Relaxed structures from a DFT study of an O vacancy holding one H in amorphous InGaZnO4

They can include metastable forms and reference structures, such as a clean host or a free molecule. Learned potentials proposed many of the starting structures, and made any amorphous part.

A periodic cell (Ga24HIn24O95Zn24, charge +1), relaxed in HSE06:
168
Lattice="12.9318 0 0 0 12.9318 0 0 0 12.9318" pbc="T T T"
O 11.172 1.601 0.051
O 4.604 8.573 0.161
Zn 2.739 9.004 0.166
O 0.142 6.318 0.329
Zn 11.144 6.042 0.413
In 6.389 7.18 0.378
In 7.376 3.612 0.462
O 1.59 11.941 0.49
O 2.669 1.551 0.613
Ga 3.327 5.456 0.671
O 7.861 5.656 0.711
O 5.342 1.057 0.76
Ga 1.448 2.907 0.907
O 1.123 9.17 1.043
Ga 0.22 10.813 1.009
In 5.535 10.142 1.213
O 4.936 5.909 1.32
In 10.991 3.208 1.452
Ga 8.656 11.697 1.542
Ga 0.567 7.534 1.625
H 6.116 3.458 1.688
Zn 10.423 8.624 1.704
O 2.287 4.304 1.756
O 6.828 11.787 1.806
Zn 2.694 12.77 1.783
O 8.947 3.141 1.938
O 6.796 8.65 1.924
O 12.927 2.591 1.965
O 10.835 5.267 2.24
O 9.518 10.236 2.256
O 4.101 11.322 2.341
O 1.973 6.68 2.449
O 9.672 12.914 2.471
In 8.771 5.439 2.558
O 12.598 11.021 2.735
O 12.177 8.089 2.787
In 5.406 0.121 2.909
Zn 5.396 5.306 3.021
O 9.409 7.459 3.064
In 8.781 1.557 3.309
Ga 1.492 4.993 3.343
O 3.165 0.774 3.36
Zn 10.879 11.608 3.416
O 6.725 1.588 3.466
In 8.046 8.993 3.52
Ga 12.89 2.315 3.807
O 7.189 4.996 3.837
O 2.454 9.095 3.783
Zn 0.465 9.616 3.803
O 11.057 2.641 3.908
Ga 2.967 7.374 3.865
Zn 3.265 2.608 3.978
In 11.18 6.589 3.968
O 4.722 6.908 4.04
Ga 3.691 10.503 3.99
O 1.475 3.296 4.163
O 4.599 3.896 4.186
O 12.852 5.408 4.335
O 5.284 9.696 4.354
O 0.282 0.704 4.576
In 6.452 3.149 4.823
Ga 2.024 0.248 4.917
O 9.543 5.229 4.935
O 2.389 5.843 4.867
O 8.218 10.42 4.937
O 5.301 12.401 4.948
O 2.555 11.458 5.047
O 8.623 2.375 5.246
O 7.293 7.595 5.242
Ga 10.138 3.469 5.256
Ga 5.474 8.157 5.334
O 10.657 12.006 5.287
Ga 7.692 5.772 5.571
Zn 6.477 10.994 5.601
Zn 4.278 5.519 5.678
O 0.264 9.583 5.693
O 3.044 1.503 5.85
Ga 0.88 5.414 5.967
O 11.324 7.182 5.976
Zn 12.117 12.827 6.181
O 6.218 4.814 6.287
Ga 9.39 11.129 6.357
In 4.794 0.56 6.611
O 4.378 7.372 6.579
Zn 1.577 10.723 6.599
O 6.23 2.103 6.669
Ga 12.69 8.196 6.701
Zn 8.058 1.29 6.801
O 0.597 3.83 6.845
O 7.809 12.233 6.817
O 6.054 9.46 6.94
O 10.58 3.684 6.972
O 0.972 12.593 6.958
O 9.578 9.41 7.142
O 3.45 4.509 7.176
In 10.426 5.777 7.207
O 0.89 6.748 7.214
In 7.861 8.389 7.246
In 2.305 2.751 7.32
O 8.427 6.207 7.312
In 5.322 3.697 7.94
In 4.272 8.853 8.032
O 2.532 9.954 8.038
O 10.299 11.666 8.03
O 11.739 1.122 8.086
O 4.091 1.923 8.317
O 5.152 12.405 8.328
In 12.12 3.306 8.382
O 12.41 8.713 8.435
Zn 2.88 5.796 8.583
Zn 10.745 9.815 8.699
O 8.52 1.147 8.761
O 11.588 5.366 8.813
In 7.157 12.312 8.832
In 0.604 0.185 8.924
Ga 10.235 0.346 8.873
O 1.217 2.344 9.077
Zn 12.886 6.705 9.101
O 7.465 7.81 9.191
Zn 7.761 5.868 9.272
O 3.137 7.505 9.26
O 6.689 4.17 9.467
In 1.258 9.456 9.612
Ga 4.4 0.662 9.689
O 3.986 4.431 9.68
O 0.162 11.24 9.729
O 5.145 9.307 9.972
O 7.625 10.824 10.126
O 1.306 5.37 10.177
O 3.085 12.338 10.23
Zn 7.3 2.402 10.3
O 11.16 2.926 10.262
Ga 6.943 9.116 10.372
O 6.24 0.672 10.471
In 2.298 3.513 10.622
O 9.159 5.696 10.623
O 10.162 9.364 10.552
O 10.32 12.722 10.662
O 0.213 7.882 10.809
Zn 4.068 10.765 10.847
Ga 5.284 4.611 10.956
O 0.215 0.67 11.061
O 3.565 1.756 11.09
Ga 9.94 4.116 11.112
In 4.086 7.74 11.068
Zn 9.294 11.021 11.088
O 2.641 9.48 11.217
Zn 12.064 11.907 11.232
O 5.6 6.33 11.415
Zn 9.178 7.55 11.434
Ga 12.223 2.243 11.629
O 8.651 2.768 11.714
Ga 1.039 6.456 11.655
Zn 11.688 8.898 11.698
In 2.115 0.283 11.851
O 5.964 3.144 11.856
O 7.525 8.441 11.971
Zn 9.61 0.988 12.098
O 0.816 3.169 12.125
O 3.611 4.057 12.381
O 2.677 6.773 12.449
O 5.203 11.197 12.351
In 6.45 12.755 12.445
O 10.966 4.328 12.59
O 11.898 10.633 12.636
Ga 4.385 2.327 12.719
O 8.53 12.298 12.671
O 10.535 7.793 12.904

A periodic cell (Ga24HIn24O95Zn24, charge +1), relaxed in r2SCAN:
168
Lattice="12.9318 0 0 0 12.9318 0 0 0 12.9318" pbc="T T T"
O 10.505 7.887 0.074
O 4.523 8.834 0.216
Zn 2.749 9.686 0.261
Zn 11.069 6.112 0.446
O 0.086 6.231 0.36
In 6.285 7.321 0.448
O 1.795 11.699 0.494
O 2.585 1.482 0.663
O 5.304 1.17 0.84
Ga 3.279 5.483 0.755
O 7.828 5.889 0.79
Ga 1.417 2.866 0.936
O 1.091 9.136 0.993
In 5.721 10.388 1.001
Ga 0.205 10.784 1.035
In 10.964 3.263 1.353
O 4.906 5.943 1.39
Ga 0.595 7.505 1.592
O 8.858 3.269 1.718
O 2.285 4.239 1.797
Zn 10.434 8.624 1.835
Ga 8.743 11.53 1.814
Zn 2.702 12.756 1.823
O 12.854 2.55 1.945
O 6.827 8.815 1.909
O 6.944 11.909 1.887
O 10.819 5.253 2.237
O 4.164 11.356 2.276
O 1.995 6.62 2.42
In 8.724 5.381 2.587
O 9.642 10.165 2.645
O 9.697 12.913 2.579
O 12.221 8.041 2.823
O 12.652 11.047 2.773
In 5.407 0.203 2.884
In 8.695 1.657 3.11
Zn 5.351 5.378 3.107
O 9.382 7.397 3.141
O 6.652 1.784 3.344
O 3.112 0.769 3.393
Ga 1.471 4.958 3.361
Zn 10.964 11.64 3.549
In 7.998 8.93 3.616
O 2.443 9.103 3.672
Ga 12.829 2.3 3.805
Ga 2.935 7.383 3.842
Zn 0.456 9.562 3.795
O 11.003 2.672 3.881
O 7.134 5 3.872
Ga 3.702 10.494 3.889
Zn 3.243 2.598 3.964
In 11.161 6.545 4
O 4.683 6.952 4.116
O 1.436 3.262 4.177
O 4.532 3.931 4.207
O 12.818 5.344 4.346
O 5.265 9.729 4.411
O 0.229 0.702 4.621
In 6.395 3.162 4.877
O 2.328 5.872 4.888
O 5.377 12.506 4.929
Ga 1.987 0.228 4.972
O 9.497 5.202 5.017
O 2.566 11.431 4.983
O 8.167 10.325 5.089
O 8.587 2.355 5.174
Ga 10.102 3.429 5.281
O 7.218 7.586 5.286
Ga 5.402 8.209 5.434
O 10.713 11.936 5.415
Ga 7.636 5.776 5.622
Zn 6.438 11.033 5.619
Zn 4.198 5.566 5.736
O 0.35 9.433 5.699
O 3.047 1.513 5.846
Ga 0.833 5.366 5.983
O 11.391 7.042 6.05
O 6.125 4.859 6.317
Zn 12.152 12.823 6.277
Ga 9.391 11.055 6.413
Zn 1.629 10.661 6.534
In 4.802 0.588 6.624
Zn 8.072 1.226 6.693
O 6.257 2.13 6.729
O 4.289 7.397 6.666
O 0.544 3.754 6.828
Ga 12.737 8.098 6.758
O 7.788 12.209 6.821
O 1.077 12.561 6.922
O 10.611 3.655 7.011
O 5.997 9.486 6.975
O 9.66 9.281 7.117
O 3.345 4.591 7.239
In 2.311 2.757 7.315
In 10.349 5.737 7.267
In 7.836 8.442 7.254
O 8.358 6.206 7.371
O 0.844 6.581 7.364
In 5.246 3.802 7.999
O 11.806 0.931 8.084
In 4.24 8.893 8.117
O 2.507 10.015 8.064
O 10.197 11.531 8.132
O 4.08 2.005 8.309
In 12.18 3.043 8.304
O 5.088 12.398 8.347
O 12.411 8.59 8.483
O 8.604 1.162 8.637
Zn 2.712 5.894 8.642
Zn 10.766 9.701 8.705
In 7.131 12.36 8.839
Ga 10.25 0.246 8.883
In 0.887 0.014 8.976
O 1.272 2.252 9.089
O 11.193 5.407 9.159
Zn 12.711 6.648 9.233
O 7.318 7.864 9.175
Zn 7.64 5.973 9.336
O 2.968 7.616 9.385
O 6.626 4.27 9.497
In 1.27 9.387 9.648
Ga 4.418 0.777 9.678
O 0.085 11.152 9.689
O 3.944 4.525 9.76
Zn 7.466 2.459 9.871
O 5.08 9.406 10.031
O 7.692 10.804 10.018
O 2.959 12.48 10.098
O 11.443 2.977 10.216
O 1.188 5.339 10.182
O 6.248 0.933 10.253
Ga 6.881 9.181 10.377
O 10.196 9.182 10.534
Ga 10.289 4.447 10.644
In 2.29 3.505 10.652
O 10.247 12.728 10.706
O 8.889 5.777 10.848
Zn 4.138 10.966 10.817
O 0.198 7.862 10.888
O 8.884 3.023 11.043
Zn 9.353 10.846 11.012
O 0.271 0.567 11.126
Ga 5.239 4.716 11.072
O 3.669 1.798 11.171
In 3.952 7.9 11.222
Zn 12.004 11.892 11.19
O 2.647 9.723 11.251
O 5.514 6.474 11.482
Zn 9.112 7.663 11.538
Ga 12.265 2.115 11.609
Ga 1.022 6.416 11.701
Zn 11.71 8.896 11.775
In 2.201 0.266 11.918
Zn 9.356 1.245 11.902
O 7.439 8.566 12.006
O 6.122 3.452 12.135
O 0.781 3.16 12.156
O 5.378 11.599 12.204
In 6.739 0.31 12.413
O 3.602 4.086 12.432
O 10.557 4.5 12.515
O 2.646 6.731 12.476
In 8.101 4.211 12.585
O 11.951 10.647 12.617
H 8.903 12.265 12.674
Ga 4.51 2.462 12.774
O 11.001 1.69 12.857
O 9.009 11.32 12.912

A periodic cell (Ga24HIn24O95Zn24, charge +1), relaxed in HSE06:
168
Lattice="12.9318 0 0 0 12.9318 0 0 0 12.9318" pbc="T T T"
O 10.503 7.884 0.073
O 4.528 8.839 0.21
Zn 2.743 9.679 0.249
O 0.094 6.265 0.346
Zn 11.088 6.115 0.452
In 6.277 7.322 0.452
O 1.804 11.707 0.486
O 2.552 1.479 0.661
Ga 3.288 5.478 0.744
O 5.295 1.175 0.835
O 7.806 5.874 0.797
Ga 1.405 2.874 0.936
O 1.1 9.145 1.02
In 5.714 10.383 1.016
Ga 0.219 10.793 1.037
In 10.958 3.273 1.325
O 4.898 5.956 1.398
Ga 0.596 7.513 1.6
O 8.882 3.262 1.732
O 2.259 4.263 1.781
Zn 10.43 8.615 1.843
Ga 8.732 11.533 1.819
Zn 2.738 12.768 1.809
O 12.834 2.57 1.939
O 6.816 8.809 1.916
O 6.934 11.891 1.902
O 10.813 5.251 2.236
O 4.173 11.357 2.293
O 1.973 6.628 2.446
In 8.725 5.37 2.572
O 9.622 10.159 2.637
O 9.676 12.914 2.589
O 12.21 8.028 2.822
O 12.643 11.041 2.766
In 5.428 0.193 2.9
In 8.714 1.67 3.121
Zn 5.355 5.384 3.113
O 9.375 7.383 3.145
O 3.136 0.772 3.397
O 6.674 1.767 3.355
Ga 1.459 4.966 3.363
Zn 10.949 11.633 3.542
In 8 8.92 3.612
O 2.443 9.098 3.693
Ga 12.824 2.294 3.796
Zn 0.45 9.562 3.797
O 11.011 2.664 3.915
O 7.148 4.995 3.864
Ga 2.926 7.378 3.858
Ga 3.695 10.49 3.896
Zn 3.236 2.604 3.973
In 11.153 6.538 4.003
O 4.671 6.946 4.128
O 1.427 3.264 4.152
O 4.548 3.919 4.199
O 12.814 5.353 4.358
O 5.247 9.723 4.429
O 0.248 0.706 4.619
In 6.403 3.163 4.861
O 2.323 5.86 4.896
O 5.387 12.509 4.938
Ga 2.002 0.232 4.957
O 9.497 5.196 5.027
O 2.57 11.437 4.988
O 8.162 10.314 5.075
O 8.598 2.354 5.181
Ga 10.105 3.432 5.297
O 7.214 7.579 5.286
Ga 5.401 8.203 5.438
O 10.712 11.914 5.414
Ga 7.644 5.772 5.615
Zn 6.436 11.018 5.62
Zn 4.201 5.565 5.74
O 0.349 9.426 5.7
O 3.043 1.505 5.862
Ga 0.831 5.357 5.987
O 11.363 7.058 6.043
O 6.141 4.845 6.305
Zn 12.156 12.802 6.268
Ga 9.383 11.042 6.408
Zn 1.629 10.658 6.536
In 4.805 0.592 6.616
Zn 8.056 1.212 6.687
O 6.25 2.13 6.703
O 4.296 7.393 6.67
O 0.574 3.747 6.843
Ga 12.719 8.099 6.753
O 7.788 12.193 6.829
O 1.067 12.548 6.939
O 10.646 3.683 7.014
O 5.993 9.465 6.982
O 9.625 9.278 7.122
O 3.369 4.581 7.249
In 2.333 2.757 7.329
In 10.35 5.751 7.268
In 7.821 8.426 7.253
O 8.361 6.203 7.366
O 0.805 6.577 7.353
In 5.261 3.793 7.98
O 11.791 0.921 8.085
In 4.237 8.875 8.12
O 2.507 9.983 8.06
O 10.203 11.518 8.121
O 4.098 2.012 8.308
In 12.194 2.999 8.275
O 5.094 12.42 8.334
O 12.413 8.608 8.475
O 8.594 1.14 8.637
Zn 2.735 5.872 8.676
Zn 10.744 9.68 8.701
In 7.121 12.356 8.837
Ga 10.238 0.223 8.877
In 0.892 0.012 8.975
O 1.286 2.236 9.08
O 11.137 5.494 9.18
Zn 12.711 6.659 9.23
O 7.326 7.866 9.174
Zn 7.642 5.971 9.327
O 2.997 7.601 9.39
O 6.614 4.266 9.48
In 1.273 9.399 9.646
Ga 4.417 0.784 9.677
O 0.122 11.167 9.711
O 3.936 4.505 9.767
Zn 7.462 2.453 9.886
O 5.081 9.399 10.024
O 7.674 10.809 10.019
O 2.977 12.487 10.12
O 11.482 3.034 10.19
O 1.199 5.344 10.19
O 6.239 0.926 10.258
Ga 6.877 9.178 10.372
O 10.187 9.191 10.54
Ga 10.297 4.472 10.632
In 2.29 3.504 10.662
O 10.25 12.722 10.698
Zn 4.147 10.957 10.831
O 8.859 5.768 10.867
O 0.21 7.878 10.877
O 8.897 3.033 11.032
Zn 9.335 10.853 11.017
O 0.277 0.588 11.116
Ga 5.236 4.719 11.059
O 3.663 1.806 11.174
In 3.96 7.902 11.223
O 2.654 9.707 11.242
Zn 12.014 11.908 11.196
O 5.502 6.469 11.49
Zn 9.106 7.673 11.546
Ga 12.273 2.141 11.581
Ga 1.035 6.439 11.693
Zn 11.704 8.903 11.775
In 2.191 0.279 11.917
Zn 9.361 1.249 11.896
O 7.421 8.554 12
O 6.135 3.466 12.114
O 0.788 3.167 12.151
O 5.383 11.588 12.226
In 6.725 0.304 12.416
O 3.615 4.081 12.438
In 8.106 4.256 12.534
O 10.554 4.518 12.503
O 2.655 6.731 12.475
O 11.977 10.652 12.614
H 8.866 12.253 12.677
O 11.014 1.717 12.827
Ga 4.535 2.47 12.754
O 9.015 11.324 12.924
